Relaxed structures from a DFT study of an N vacancy near the interface of Si3N4 on Si(111)

They can include metastable forms and reference structures, such as a clean host or a free molecule. Learned potentials proposed many of the starting structures, and made any amorphous part.

A periodic cell (H25N82Si172, charge -1), relaxed in r2SCAN:
279
Lattice="11.5491 0 0 0 13.3358 0 -0.9832 0.6514 26.3475" pbc="T T T"
Si 1.584 3.409 0.489
Si 11.122 6.693 0.477
Si 7.458 6.541 0.569
Si 3.615 6.949 0.57
Si 11.175 0.354 0.707
Si 1.773 10.208 0.652
Si 5.692 10.237 0.664
Si 3.46 0.209 0.764
Si 5.236 3.635 0.782
Si 9.314 10.266 0.928
Si 9.309 3.446 0.956
Si 7.486 0.224 1.096
Si 1.636 5.713 1.177
Si 11.307 9.018 1.251
Si 7.467 8.894 1.406
Si 3.686 9.134 1.435
Si 1.537 12.426 1.476
Si 5.46 12.436 1.498
Si 3.447 2.397 1.595
Si 7.247 2.508 1.606
Si 5.437 5.809 1.576
Si 11.28 2.451 1.69
Si 9.339 5.689 1.668
Si 9.41 12.45 1.786
Si 1.673 5.71 3.667
Si 11.322 9.037 3.711
Si 7.446 9.021 3.797
Si 3.639 9.08 3.799
Si 3.538 2.402 3.932
Si 7.387 2.445 3.941
Si 5.502 5.773 3.921
Si 1.616 12.42 3.851
Si 5.487 12.435 3.851
Si 11.292 2.41 4.006
Si 9.378 5.731 3.979
Si 9.416 12.421 4.069
Si 1.695 7.93 4.526
Si 9.398 7.978 4.627
Si 3.57 11.301 4.588
Si 7.415 11.279 4.602
Si 1.648 1.275 4.746
Si 5.482 1.307 4.7
Si 9.326 1.33 4.75
Si 3.56 4.636 4.65
Si 7.421 4.649 4.723
Si 11.334 4.644 4.679
Si 5.523 7.987 4.682
Si 11.322 11.233 4.676
Si 1.705 7.929 6.923
Si 3.599 11.297 6.937
Si -0.239 4.618 7.036
Si 3.589 4.613 7.033
Si 5.522 7.978 7.029
Si 9.389 7.964 6.987
Si -0.231 11.288 7.017
Si 7.416 11.302 6.974
Si 1.673 1.285 7.091
Si 5.515 1.302 7.053
Si 9.342 1.299 7.096
Si 7.447 4.63 7.062
Si 1.699 10.165 7.708
Si 9.356 10.196 7.715
Si -0.223 6.843 7.756
Si 3.613 6.826 7.8
Si 7.445 6.86 7.788
Si 5.503 10.207 7.796
Si -0.263 13.524 7.848
Si 3.611 13.486 7.797
Si 1.662 3.519 7.869
Si 5.535 3.524 7.867
Si 9.366 3.512 7.869
Si 7.409 13.507 7.869
Si 1.708 10.195 10.034
Si 9.365 10.192 10.035
Si -0.207 6.827 10.102
Si 7.437 6.842 10.133
Si 3.641 13.472 10.133
Si 1.657 3.521 10.239
Si 9.358 3.483 10.243
Si 3.648 6.796 10.167
Si 5.511 10.2 10.158
Si -0.247 13.556 10.216
Si 5.581 3.518 10.254
Si 7.411 13.494 10.262
Si -0.233 9.088 10.703
Si 3.622 2.365 10.842
Si 3.576 9.035 10.833
Si 7.461 9.075 10.839
Si 9.376 5.747 10.86
Si 1.703 12.407 10.889
Si 9.381 12.375 10.892
Si 1.71 5.76 11.009
Si -0.272 2.442 11.128
Si 5.575 5.737 11.105
Si 5.485 12.368 11.114
Si 7.458 2.354 11.172
Si -0.24 9.086 12.987
Si 3.622 2.356 13.136
Si 3.508 9.051 13.145
Si 9.399 5.803 13.174
Si 7.431 9.081 13.158
Si 9.398 12.342 13.213
Si 1.687 12.468 13.23
Si 1.825 5.798 13.395
Si 7.485 2.297 13.649
Si -0.295 2.558 13.562
Si 5.648 5.751 13.552
Si 5.42 12.308 13.55
Si 9.406 8.043 13.855
Si -0.181 11.252 13.891
Si 5.466 8.106 14.012
Si 7.472 11.242 14.029
Si 1.679 1.388 14.051
Si 3.711 4.488 14.089
Si 1.566 8.057 14.058
Si -0.208 5.016 14.174
Si 3.401 11.127 14.171
Si 9.541 1.046 14.329
Si 5.316 1.194 14.335
Si 7.69 4.649 14.335
H 7.653 11.039 15.497
N 9.74 8.203 15.567
N 5.411 8.731 15.627
N 0.147 11.199 15.631
N 3.672 3.893 15.7
N 1.949 1.535 15.764
H 7.023 2.146 15.768
N -0.485 5.826 15.792
N 1.081 8.417 15.779
N 3.009 10.471 15.809
N 9.835 13.542 15.884
N 8.163 4.771 16.034
H 9.431 9.088 15.96
N 4.762 1.188 16.061
H 6.171 8.414 16.227
Si 3.381 2.269 16.323
Si -0.369 7.582 16.287
Si 1.345 10.097 16.321
H 1.526 0.86 16.408
H -0.235 3.056 16.626
Si 9.809 4.926 16.63
Si 4.306 9.588 16.631
Si -0.596 12.349 16.684
N 7.099 2.24 16.78
N 10.354 3.296 16.849
Si 8.757 13.3 17.228
Si 7.16 3.913 17.254
Si 4.11 4.426 17.303
N 7.035 12.97 17.29
Si 5.929 1.114 17.372
H 3.164 7.671 17.477
H 8.281 7.679 17.457
N 5.724 4.684 17.617
H 2.046 5.384 17.586
H 3.518 12.385 17.591
N 5.213 10.576 17.693
N 9.646 11.831 17.677
N 0.633 13.038 17.743
N 3.627 8.527 17.769
N 3.317 2.918 17.894
N 2.959 5.545 17.998
N -0.643 8.128 18.014
N 0.995 10.395 18.017
N 9.757 5.733 18.148
Si 6.619 11.459 18.094
H 0.263 0.515 18.234
Si 9.702 2.639 18.293
Si 9.382 7.353 18.36
N 9.373 0.976 18.467
N 3.219 12.14 18.53
N 8.25 3.552 18.578
N 7.808 10.268 18.615
Si 1.551 11.922 18.722
H 10.436 5.384 18.817
N 5.112 1.425 18.984
Si 0.094 9.328 19.033
N 6.147 7.934 19.133
H 0.229 3.367 19.222
Si 4.464 8.324 19.249
Si 4.458 11.135 19.206
Si 9.207 11.142 19.162
H 7.294 1.002 19.531
Si 3.783 2.597 19.472
N -0.591 2.833 19.48
N 5.89 12.054 19.532
Si 3.031 5.591 19.721
Si 7.317 9.047 19.707
Si 6.925 6.5 19.776
N 8.506 7.666 19.881
Si 8.644 0.629 19.984
H 1.775 1.519 19.951
Si 7.873 4.383 19.987
N 10.339 10.105 20.007
N 3.644 7.135 20.094
Si 5.542 13.602 20.159
N 4.066 4.225 20.262
N 1.184 9.006 20.346
N 4.199 9.754 20.253
N 8.532 12.267 20.324
N 2.46 2.031 20.504
N 1.481 6.101 20.519
N 1.482 11.959 20.451
Si 2.178 7.682 20.814
H 9.016 7.659 20.769
N 9.315 4.588 20.904
Si 10.335 3.171 21.027
N 9.073 1.866 21.132
N 6.767 3.53 21.08
N 6.144 6.147 21.222
N 4.33 12.957 21.241
N 7.155 9.656 21.28
Si 5.4 4.579 21.35
Si 1.354 10.473 21.378
N 6.415 0.859 21.559
Si 2.75 12.501 21.626
Si 7.664 11.35 21.669
N 0.345 3.902 21.803
Si 10.195 10.036 21.79
Si 7.493 2.158 21.877
Si 0.668 5.565 21.921
Si 3.791 9.599 22.021
Si 2.022 1.996 22.22
N 2.762 10.905 22.309
N 2.719 8.237 22.359
Si 9.378 5.119 22.5
N -0.823 6.21 22.55
N 0.133 10.415 22.517
Si 5.457 13.182 22.539
N 9.067 11.091 22.565
Si 6.588 8.678 22.751
N 9.605 8.656 22.795
N 2.376 13.684 22.752
N 6.462 11.862 22.879
N 5.064 4.972 23.018
Si 6.381 6.292 22.971
H 2.638 5.509 23.087
N 5.066 9.446 23.092
N 0.523 1.91 23.189
N 3.263 2.702 23.295
N 8.007 5.704 23.261
N 1.708 5.887 23.281
N 9.884 3.659 23.357
Si 0.037 3.528 23.491
N 7.684 2.066 23.596
Si 10.497 7.463 23.696
Si 1.987 7.543 23.78
Si 8.887 9.894 23.806
Si 3.248 1.073 24.026
Si 5.923 10.634 24.004
N 4.925 13.908 24.004
Si 4.295 3.869 24.11
N 0.441 8.212 24.163
N 7.275 9.555 24.151
Si 0.19 9.947 24.184
Si 6.295 1.583 24.535
Si 9.024 2.749 24.551
Si 0.517 1.71 24.895
N 10.168 10.191 24.899
N 5.489 2.975 24.987
Si 8.232 5.817 24.971
H 3.959 7.832 24.971
H 2.043 11.181 24.974
N 9.67 6.891 25.15
N 0.574 3.494 25.161
N 2.978 7.659 25.177
H 4.932 12.268 25.155
N 10.261 1.499 25.324
H 6.177 3.674 25.274
N 6.729 6.521 25.345
N 1.129 10.854 25.262
H 10.125 11.129 25.28
N 5.05 11.266 25.317
N 2.105 0.993 25.38
H 3.285 5.579 25.398
N 3.736 4.678 25.496
H 7.676 13.381 25.543
N 8.477 4.117 25.552
N 7.085 0.824 25.806
H 8.139 11.312 25.843

A periodic cell (H25N82Si172, net moment 1 μB), relaxed in r2SCAN:
279
Lattice="11.5491 0 0 0 13.3358 0 -0.9832 0.6514 26.3475" pbc="T T T"
Si 1.604 3.369 0.499
Si 11.159 6.68 0.493
Si 7.451 6.465 0.619
Si 3.622 6.909 0.562
Si 5.692 10.134 0.63
Si 11.217 0.291 0.729
Si 1.779 10.174 0.655
Si 3.49 0.16 0.764
Si 5.265 3.58 0.753
Si 9.311 10.204 0.914
Si 9.341 3.367 1.012
Si 7.489 0.155 1.137
Si 1.655 5.669 1.188
Si 11.317 8.99 1.27
Si 7.472 8.832 1.416
Si 3.683 9.082 1.44
Si 5.471 12.35 1.478
Si 1.57 12.381 1.497
Si 3.473 2.353 1.586
Si 7.258 2.451 1.615
Si 5.423 5.742 1.581
Si 11.32 2.388 1.724
Si 9.371 5.633 1.666
Si 9.43 12.39 1.792
Si 1.682 5.677 3.677
Si 11.329 9.007 3.724
Si 3.642 9.043 3.805
Si 7.451 8.973 3.81
Si 5.492 12.381 3.839
Si 3.556 2.371 3.927
Si 7.391 2.406 3.95
Si 5.507 5.734 3.929
Si 1.634 12.386 3.867
Si 11.31 2.368 4.033
Si 9.382 5.696 3.985
Si 9.43 12.375 4.074
Si 1.699 7.896 4.534
Si 9.406 7.943 4.634
Si 7.423 11.24 4.601
Si 3.58 11.262 4.601
Si 5.489 1.259 4.694
Si 3.566 4.601 4.657
Si 7.426 4.612 4.727
Si 11.341 4.61 4.684
Si 5.523 7.949 4.689
Si 11.336 11.201 4.689
Si 1.671 1.242 4.758
Si 9.334 1.289 4.75
Si 1.702 7.907 6.93
Si 3.602 11.274 6.947
Si 5.518 1.276 7.049
Si -0.239 4.6 7.042
Si 3.592 4.592 7.037
Si 9.387 7.942 6.995
Si 5.52 7.956 7.038
Si -0.227 11.268 7.026
Si 7.417 11.279 6.975
Si 1.683 1.266 7.101
Si 9.343 1.277 7.099
Si 7.449 4.61 7.067
Si 1.7 10.144 7.712
Si 9.357 10.177 7.715
Si -0.226 6.825 7.764
Si 3.608 6.806 7.805
Si 7.442 6.839 7.795
Si 5.504 10.188 7.802
Si -0.259 13.509 7.849
Si 3.617 13.466 7.803
Si 1.664 3.502 7.872
Si 5.537 3.5 7.864
Si 9.366 3.492 7.873
Si 7.41 13.487 7.872
Si 1.701 10.187 10.035
Si 9.359 10.187 10.035
Si -0.222 6.822 10.111
Si 7.425 6.834 10.142
Si 3.641 13.468 10.137
Si 1.657 3.519 10.242
Si 9.354 3.478 10.249
Si 3.634 6.789 10.171
Si 5.505 10.197 10.163
Si -0.251 13.554 10.217
Si 5.577 3.509 10.252
Si 7.406 13.491 10.268
Si -0.241 9.086 10.706
Si 3.621 2.362 10.846
Si 3.568 9.03 10.829
Si 7.454 9.073 10.835
Si 9.364 5.741 10.871
Si 1.7 12.403 10.877
Si 9.377 12.373 10.89
Si 1.693 5.759 11.015
Si -0.27 2.445 11.125
Si 5.557 5.727 11.105
Si 5.482 12.368 11.122
Si 7.453 2.355 11.18
Si -0.262 9.103 12.991
Si 3.618 2.366 13.142
Si 3.49 9.064 13.138
Si 9.363 5.817 13.188
Si 7.411 9.098 13.15
Si 9.386 12.364 13.212
Si 1.679 12.477 13.213
Si 1.788 5.82 13.401
Si 5.602 5.752 13.549
Si -0.286 2.587 13.556
Si 5.413 12.334 13.562
Si 7.476 2.325 13.663
Si 9.38 8.064 13.854
Si -0.191 11.276 13.884
Si 1.676 1.389 14.044
Si 5.447 8.108 13.988
Si 7.46 11.259 14.029
Si 3.656 4.498 14.096
Si 1.544 8.082 14.061
Si -0.242 5.048 14.196
Si 3.395 11.144 14.158
Si 9.544 1.092 14.296
Si 5.322 1.226 14.354
Si 7.637 4.685 14.35
H 7.646 11.049 15.499
N 9.701 8.245 15.568
N 5.399 8.718 15.608
N 0.157 11.249 15.624
N 3.557 3.908 15.706
N 1.956 1.494 15.756
H 7.075 2.239 15.817
N -0.534 5.886 15.808
N 1.054 8.454 15.782
N 3.007 10.48 15.796
H 9.388 9.136 15.944
N 9.869 13.626 15.86
N 4.775 1.248 16.084
N 8.078 4.868 16.05
H 6.144 8.369 16.208
Si 3.351 2.275 16.333
Si -0.405 7.636 16.291
Si 1.341 10.131 16.311
H 1.544 0.813 16.399
Si 9.72 5.034 16.625
Si 4.31 9.598 16.6
H -0.352 3.155 16.668
Si -0.564 12.433 16.655
N 7.114 2.339 16.83
N 10.23 3.402 16.846
N 7.057 13.067 17.247
Si 8.784 13.398 17.197
Si 7.078 4.024 17.293
Si 4.027 4.443 17.295
Si 5.946 1.196 17.387
H 3.217 7.651 17.451
H 8.202 7.846 17.469
N 5.619 4.731 17.561
N 5.227 10.607 17.638
H 3.518 12.487 17.568
H 1.966 5.404 17.71
N 3.651 8.522 17.749
N 9.695 11.959 17.668
N 0.667 13.084 17.735
N 3.283 2.911 17.913
N 10.854 8.183 18.014
N 1.012 10.423 18.011
Si 6.618 11.551 17.994
N 2.909 5.551 18.052
N 9.611 5.825 18.15
H 0.323 0.582 18.208
Si 9.593 2.772 18.301
N 9.352 1.094 18.441
Si 9.292 7.451 18.351
N 7.868 10.409 18.456
N 3.229 12.194 18.496
N 8.126 3.69 18.682
Si 1.569 11.955 18.708
H 10.183 5.428 18.886
N 5.141 1.461 19.037
Si 0.096 9.361 19.016
Si 4.464 11.18 19.143
Si 9.255 11.243 19.123
H 0.121 3.564 19.163
Si 4.436 8.383 19.248
N 6.137 8.132 19.264
N -0.642 2.958 19.436
Si 3.78 2.585 19.48
N 5.896 12.093 19.453
H 7.315 1.073 19.567
Si 7.345 9.296 19.582
Si 3.083 5.588 19.761
H 1.662 1.731 19.921
N 8.505 7.829 19.919
Si 8.683 0.683 19.955
N 10.358 10.179 19.982
N 3.714 7.146 20.142
Si 7.76 4.252 20.225
N 4.125 9.822 20.201
Si 5.596 13.598 20.178
N 4.079 4.195 20.312
N 1.179 9.003 20.335
N 8.6 12.339 20.309
N 1.527 11.956 20.443
N 2.447 2.001 20.508
N 6.613 5.535 20.482
N 1.52 6.1 20.542
Si 6.865 7.149 20.475
H 9.116 7.965 20.732
Si 2.182 7.685 20.813
Si 10.346 3.196 21.018
N 9.254 4.565 20.977
N 7.228 9.912 21.139
N 9.148 1.846 21.161
N 6.745 3.275 21.256
Si 5.492 4.466 21.313
N 4.38 12.955 21.259
Si 1.386 10.475 21.373
N 6.568 0.651 21.599
Si 2.788 12.496 21.613
Si 7.736 11.493 21.68
N 0.319 3.908 21.797
Si 10.236 10.102 21.761
Si 0.665 5.563 21.923
Si 7.586 1.981 21.979
Si 3.785 9.601 21.96
Si 2.057 1.944 22.218
N 2.794 10.91 22.323
N 2.695 8.256 22.352
Si 6.666 8.694 22.366
N 0.166 10.445 22.514
Si 9.375 5.083 22.565
N -0.832 6.183 22.569
N 9.112 11.13 22.583
Si 5.498 13.084 22.575
N 9.656 8.662 22.701
N 2.41 13.652 22.764
N 5.135 9.329 22.901
N 5.151 4.99 22.962
N 6.495 11.78 22.954
H 2.629 5.493 23.093
N 0.572 1.909 23.188
N 3.319 2.662 23.269
N 1.704 5.877 23.291
N 9.909 3.638 23.42
N 8.006 5.654 23.354
Si 0.065 3.517 23.495
Si 6.351 6.154 23.637
N 7.79 1.915 23.676
Si 10.508 7.473 23.664
Si 8.901 9.848 23.735
Si 1.988 7.542 23.77
Si 5.955 10.445 23.936
Si 3.294 1.035 24.028
N 7.307 9.345 23.956
N 4.959 13.851 24.02
Si 4.35 3.821 24.052
N 0.445 8.209 24.147
Si 0.189 9.944 24.172
Si 6.341 1.499 24.563
Si 9.106 2.663 24.597
Si 0.573 1.693 24.896
N 5.569 2.945 24.903
N 10.151 10.121 24.875
H 3.941 7.921 24.962
H 1.993 11.238 24.958
Si 8.377 5.713 25.058
H 4.955 12.054 25.076
N 0.618 3.473 25.165
N 9.697 6.888 25.155
N 2.984 7.645 25.166
N 10.336 1.454 25.35
H 6.249 3.619 25.254
N 1.109 10.849 25.264
H 10.081 11.048 25.277
N 5.064 11.053 25.261
N 2.147 0.968 25.378
N 3.841 4.659 25.443
H 3.304 5.515 25.364
N 6.752 6.346 25.374
N 8.547 4.032 25.607
H 7.686 13.312 25.59
H 8.105 11.205 25.816
N 7.085 0.747 25.855

A periodic cell (H25N82Si172, charge +3), relaxed in r2SCAN:
279
Lattice="11.5491 0 0 0 13.3358 0 -0.9832 0.6514 26.3475" pbc="T T T"
Si 1.549 3.334 0.503
Si 11.151 6.691 0.484
Si 3.607 6.883 0.528
Si 7.433 6.346 0.623
Si 1.779 10.15 0.645
Si 5.679 10.106 0.616
Si 11.217 0.247 0.723
Si 3.486 0.132 0.769
Si 5.154 3.557 0.828
Si 9.275 10.172 0.872
Si 9.343 3.343 1.037
Si 7.473 0.196 1.133
Si 1.639 5.649 1.179
Si 11.303 8.995 1.252
Si 7.455 8.775 1.381
Si 3.678 9.054 1.435
Si 5.48 12.334 1.458
Si 1.571 12.353 1.502
Si 3.396 2.308 1.639
Si 5.391 5.728 1.586
Si 7.228 2.469 1.652
Si 9.387 5.615 1.679
Si 9.4 12.361 1.745
Si 11.301 2.334 1.75
Si 1.665 5.665 3.665
Si 11.314 8.998 3.704
Si 7.438 8.949 3.778
Si 3.629 9.028 3.795
Si 5.489 12.37 3.821
Si 5.485 5.723 3.932
Si 1.625 12.369 3.865
Si 3.521 2.353 3.963
Si 7.356 2.415 3.98
Si 9.377 5.69 3.991
Si 9.409 12.361 4.033
Si 11.296 2.348 4.05
Si 1.686 7.888 4.523
Si 9.398 7.942 4.628
Si 7.418 11.22 4.583
Si 3.58 11.251 4.59
Si 5.469 1.241 4.701
Si 9.313 1.273 4.738
Si 3.548 4.595 4.661
Si 7.416 4.623 4.734
Si 11.337 4.598 4.687
Si 5.516 7.944 4.681
Si 11.321 11.192 4.67
Si 1.651 1.216 4.783
Si 1.686 7.895 6.914
Si 3.594 11.262 6.934
Si 5.503 1.263 7.05
Si -0.252 4.588 7.039
Si 3.576 4.582 7.035
Si 5.508 7.945 7.027
Si 9.372 7.933 6.984
Si -0.244 11.26 7.006
Si 7.405 11.266 6.957
Si 1.665 1.249 7.114
Si 9.323 1.263 7.086
Si 7.436 4.604 7.067
Si 1.693 10.135 7.697
Si 9.352 10.171 7.71
Si -0.235 6.819 7.76
Si 3.6 6.802 7.798
Si 7.436 6.835 7.795
Si 5.502 10.178 7.797
Si -0.275 13.496 7.848
Si 3.612 13.452 7.806
Si 1.657 3.493 7.874
Si 5.529 3.493 7.86
Si 9.358 3.482 7.867
Si 7.403 13.473 7.872
Si 1.69 10.178 10.017
Si 9.346 10.18 10.026
Si -0.236 6.813 10.102
Si 7.41 6.825 10.136
Si 3.633 13.453 10.133
Si 1.644 3.511 10.235
Si 5.566 3.499 10.241
Si 9.339 3.464 10.238
Si 3.621 6.779 10.157
Si 5.494 10.188 10.154
Si -0.266 13.545 10.21
Si 7.392 13.479 10.261
Si -0.241 9.082 10.707
Si 3.618 2.354 10.845
Si 3.565 9.023 10.829
Si 7.455 9.065 10.833
Si 9.36 5.732 10.871
Si 1.696 12.394 10.871
Si 9.374 12.366 10.9
Si 1.688 5.755 11.011
Si -0.273 2.439 11.124
Si 5.55 5.72 11.102
Si 5.481 12.358 11.125
Si 7.449 2.348 11.181
Si -0.279 9.101 12.987
Si 3.611 2.35 13.135
Si 3.473 9.059 13.134
Si 7.399 9.089 13.141
Si 9.338 5.806 13.183
Si 9.37 12.351 13.214
Si 1.675 12.46 13.198
Si 1.774 5.824 13.388
Si -0.292 2.586 13.54
Si 5.581 5.745 13.535
Si 5.405 12.322 13.553
Si 7.465 2.315 13.653
Si 9.381 8.062 13.865
Si -0.185 11.276 13.897
Si 1.682 1.373 14.044
Si 5.445 8.109 13.987
Si 7.46 11.247 14.043
Si 3.654 4.484 14.1
Si 1.541 8.091 14.081
Si -0.244 5.071 14.209
Si 3.402 11.139 14.169
Si 9.565 1.089 14.302
Si 5.329 1.22 14.364
Si 7.63 4.69 14.364
H 7.644 11.038 15.51
N 9.697 8.249 15.571
N 5.415 8.725 15.597
N 0.171 11.255 15.625
N 1.961 1.468 15.748
N 3.546 3.892 15.7
H 7.07 2.255 15.814
N -0.537 5.899 15.804
N 1.052 8.461 15.786
N 3.018 10.474 15.794
N 9.886 13.626 15.849
H 9.351 9.12 15.963
N 4.781 1.24 16.081
N 8.057 4.892 16.054
H 6.174 8.39 16.188
Si 3.348 2.257 16.332
Si -0.409 7.649 16.308
Si 1.352 10.136 16.323
H 1.536 0.801 16.4
Si 9.706 5.053 16.62
Si 4.326 9.592 16.602
H -0.37 3.179 16.651
Si -0.546 12.439 16.663
N 7.107 2.355 16.827
N 10.203 3.413 16.799
N 7.065 13.072 17.242
Si 8.794 13.396 17.183
Si 7.058 4.037 17.298
Si 4.006 4.434 17.294
Si 5.955 1.198 17.391
H 3.234 7.642 17.446
H 8.203 7.839 17.487
N 5.596 4.735 17.557
N 5.244 10.604 17.631
H 3.54 12.498 17.57
H 1.935 5.396 17.683
N 3.674 8.509 17.742
N 9.705 11.963 17.657
N 0.68 13.091 17.742
N 3.274 2.893 17.908
N 2.877 5.539 18.032
N 10.855 8.191 18.022
N 1.023 10.432 18.015
Si 6.628 11.555 17.995
H 0.336 0.592 18.21
N 9.625 5.831 18.152
Si 9.58 2.791 18.267
N 9.367 1.11 18.406
Si 9.294 7.454 18.374
N 7.882 10.413 18.442
N 3.247 12.192 18.493
N 8.117 3.706 18.678
Si 1.588 11.964 18.715
H 10.26 5.451 18.845
N 5.151 1.458 19.042
Si 0.103 9.372 19.022
H 0.125 3.605 19.086
Si 4.474 11.165 19.131
Si 9.267 11.25 19.114
Si 4.449 8.369 19.25
N 6.15 8.136 19.307
N -0.634 3.002 19.375
H 7.34 1.097 19.548
Si 3.773 2.561 19.472
N 5.898 12.091 19.453
Si 7.358 9.307 19.576
Si 3.052 5.585 19.738
Si 8.711 0.695 19.921
H 1.627 1.791 19.893
N 8.517 7.842 19.944
N 10.371 10.198 19.979
N 3.701 7.131 20.124
Si 7.759 4.274 20.223
N 4.131 9.813 20.194
Si 5.618 13.594 20.183
N 4.053 4.185 20.285
N 1.185 9.011 20.337
N 8.623 12.359 20.288
N 2.434 1.951 20.493
N 6.61 5.552 20.482
N 1.496 6.108 20.53
Si 6.88 7.168 20.538
N 1.565 11.961 20.451
H 9.14 7.991 20.745
Si 2.18 7.686 20.802
Si 10.371 3.212 20.959
N 9.252 4.555 20.989
N 9.19 1.861 21.118
N 7.253 9.977 21.116
N 6.737 3.289 21.262
Si 5.467 4.481 21.258
N 4.42 13.012 21.304
Si 1.411 10.479 21.374
N 6.646 0.636 21.585
Si 2.835 12.48 21.619
Si 7.751 11.558 21.678
N 0.319 3.903 21.776
Si 10.251 10.14 21.755
Si 7.637 1.995 21.928
Si 0.64 5.566 21.908
Si 3.807 9.582 21.955
Si 2.044 1.876 22.191
N 2.708 8.243 22.343
Si 6.724 8.792 22.323
N 2.827 10.896 22.323
N 0.185 10.464 22.511
Si 9.383 5.015 22.593
N 10.686 6.17 22.588
N 9.126 11.17 22.582
Si 5.553 13.152 22.608
N 9.667 8.694 22.692
N 2.444 13.617 22.792
N 5.034 4.991 22.901
N 5.166 9.316 22.89
H 2.64 5.565 22.968
N 6.498 11.809 22.984
N 0.587 1.881 23.179
N 3.271 2.651 23.237
N 1.708 5.868 23.264
N 7.966 5.458 23.413
Si 0.103 3.495 23.475
N 9.965 3.62 23.452
N 7.862 1.957 23.626
Si 10.509 7.495 23.642
Si 8.917 9.885 23.732
Si 1.994 7.539 23.758
N 7.325 9.364 23.942
Si 5.955 10.453 23.933
N 5.038 0.719 24.021
Si 3.307 1.045 24.034
Si 4.186 3.853 23.977
Si 6.382 5.159 23.997
N 0.45 8.211 24.136
Si 0.205 9.952 24.163
Si 6.413 1.729 24.502
Si 9.172 2.655 24.622
N 5.824 3.404 24.676
Si 0.593 1.67 24.889
H 3.973 7.719 24.948
N 10.17 10.144 24.874
H 2.039 11.185 24.975
Si 8.446 5.699 25.099
N 9.681 6.922 25.138
H 5.013 12.075 25.118
N 0.646 3.449 25.163
N 2.982 7.643 25.154
N 1.132 10.841 25.265
N 5.052 11.064 25.253
H 10.11 11.08 25.262
N 2.175 0.969 25.385
N 10.369 1.425 25.356
H 2.774 4.931 25.448
N 6.734 6.124 25.429
N 3.691 4.49 25.467
H 7.661 13.591 25.535
H 5.818 3.535 25.701
N 8.652 4.016 25.656
H 8.077 11.189 25.779
N 7.107 1.044 25.869
